Relaxed point defects in CdTeAl3Sb3 (Pmm2)

Each is one defect in a periodic cell, named by the atoms that it adds and removes. Nearby atoms may have rearranged, and its site needn't be the most stable one. Unless it was free, the lattice is the bulk crystal's, which may come from another functional.

One interstitial H atom (Al18Cd6HSb18Te6, charge +1), loosely relaxed in r2SCAN:
49
Lattice="0 8.8791 -6.2891 0 8.8791 6.2891 13.1997 0 0" pbc="T T T"
Cd 13.173 8.874 -6.276
Te 2.171 8.907 -4.434
Te 6.573 8.92 -4.432
Te 10.977 8.905 -4.433
Al 6.573 6.596 -3.051
Al 2.268 11.242 -3.097
Al 10.872 11.252 -3.112
Al 2.217 6.6 -3.018
Al 10.939 6.598 -3.018
Al 6.575 11.237 -3.033
Sb 13.162 11.461 -1.713
Sb 13.178 6.548 -1.57
Sb 4.382 2.328 -1.511
Sb 8.761 2.325 -1.508
Sb 13.173 2.295 -1.512
Sb 4.399 6.611 -1.522
Sb 8.75 6.608 -1.529
Sb 4.388 11.21 -1.514
Sb 8.762 11.209 -1.515
Sb 4.393 15.49 -1.5
Sb 8.751 15.485 -1.496
Sb 13.173 15.464 -1.538
H 13.133 9.888 -0.929
Cd 4.381 0.034 0.02
Cd 8.765 0.029 0.022
Al 13.175 4.434 0.039
Al 4.397 4.475 0.029
Al 8.745 4.476 0.026
Cd 4.404 8.903 -0.005
Cd 8.729 8.899 -0.013
Al 8.758 13.346 0.045
Al 4.389 13.351 0.042
Al 13.172 13.403 0.132
Cd 13.16 8.408 0.421
Sb 10.953 4.504 1.549
Sb 2.191 4.499 1.559
Sb 6.572 4.48 1.593
Sb 6.573 13.339 1.594
Sb 10.947 13.349 1.605
Sb 2.2 13.352 1.603
Te 2.256 8.917 1.91
Te 6.57 8.912 1.868
Te 10.874 8.912 1.92
Al 2.207 6.571 3.293
Al 6.573 6.592 3.266
Al 10.936 6.565 3.297
Al 6.573 11.229 3.27
Al 2.179 11.257 3.302
Al 10.965 11.255 3.305

One interstitial H atom (Al18Cd6HSb18Te6, charge -1), loosely relaxed in r2SCAN:
49
Lattice="0 8.8791 -6.2891 0 8.8791 6.2891 13.1997 0 0" pbc="T T T"
Cd 8.927 8.897 -6.221
Cd 13.074 8.896 -6.221
Te 2.195 8.885 -4.462
Te 6.607 8.885 -4.459
Te 11.002 8.969 -4.311
Al 11.001 6.585 -3.119
Al 2.205 6.587 -3.019
Al 6.598 6.586 -3.018
Al 2.198 11.195 -3.042
Al 6.602 11.198 -3.042
Al 11.001 11.781 -2.717
H 10.999 13.321 -1.909
Sb 8.818 2.27 -1.562
Sb 13.183 2.27 -1.562
Sb 8.819 6.606 -1.561
Sb 13.185 6.605 -1.563
Sb 4.401 2.284 -1.513
Sb 4.401 6.594 -1.514
Sb 0.065 11.157 -1.476
Sb 4.4 11.194 -1.544
Sb 8.736 11.16 -1.477
Sb 4.4 15.442 -1.543
Sb 0.066 15.479 -1.477
Sb 8.736 15.48 -1.478
Al 0.032 4.439 -0.054
Al 8.771 4.439 -0.053
Al 4.4 4.44 0.036
Cd 4.4 8.899 0.002
Al 4.4 13.319 0.049
Cd 4.403 17.735 0.003
Cd 8.924 8.859 0.065
Cd 13.075 8.856 0.066
Al 0.067 13.319 0.056
Al 8.735 13.321 0.057
Sb 11.002 4.443 1.403
Sb 11.002 13.321 1.533
Sb 2.184 4.44 1.564
Sb 6.616 4.441 1.563
Sb 2.23 13.319 1.633
Sb 6.571 13.32 1.631
Te 2.194 8.873 1.829
Te 6.607 8.874 1.829
Te 11 8.791 1.976
Al 2.199 6.563 3.247
Al 6.602 6.563 3.247
Al 11.001 11.178 3.17
Al 2.205 11.172 3.272
Al 6.597 11.174 3.271
Al 11.001 5.993 3.566

One interstitial H atom (Al18Cd6HSb18Te6, atomic moments summing to 0.5 μB), loosely relaxed in r2SCAN:
49
Lattice="0 8.8791 -6.2891 0 8.8791 6.2891 13.1997 0 0" pbc="T T T"
Cd 8.916 8.896 -6.216
Cd 13.078 8.889 -6.221
Te 2.196 8.876 -4.463
Te 6.604 8.882 -4.456
Te 11.001 8.969 -4.325
Al 11.003 6.592 -3.107
Al 2.214 11.185 -3.059
Al 6.581 11.193 -3.056
Al 2.221 6.589 -3.015
Al 6.584 6.591 -3.014
Al 11.001 11.773 -2.725
H 10.996 13.309 -1.92
Sb 8.813 2.27 -1.566
Sb 13.19 2.264 -1.57
Sb 8.813 6.618 -1.571
Sb 13.193 6.615 -1.569
Sb 4.403 2.281 -1.499
Sb 4.403 6.595 -1.501
Sb 0.076 11.18 -1.488
Sb 4.396 11.188 -1.534
Sb 8.72 11.184 -1.491
Sb 4.403 15.445 -1.537
Sb 0.073 15.46 -1.49
Sb 8.728 15.469 -1.486
Al 0.045 4.44 -0.057
Al 8.757 4.446 -0.055
Al 4.399 4.439 0.035
Cd 4.401 8.896 0.005
Al 4.402 13.319 0.041
Cd 4.403 17.734 0.007
Cd 8.907 8.866 0.064
Cd 13.096 8.861 0.068
Al 0.083 13.318 0.093
Al 8.719 13.321 0.089
Sb 11.002 4.439 1.38
Sb 11 13.325 1.541
Sb 2.187 4.437 1.563
Sb 6.612 4.444 1.562
Sb 2.247 13.318 1.649
Sb 6.556 13.323 1.648
Te 2.199 8.876 1.835
Te 6.603 8.883 1.834
Te 10.998 8.8 1.949
Al 2.215 6.562 3.237
Al 6.591 6.568 3.234
Al 11 11.173 3.186
Al 2.223 11.169 3.277
Al 6.585 11.176 3.276
Al 10.998 5.971 3.571
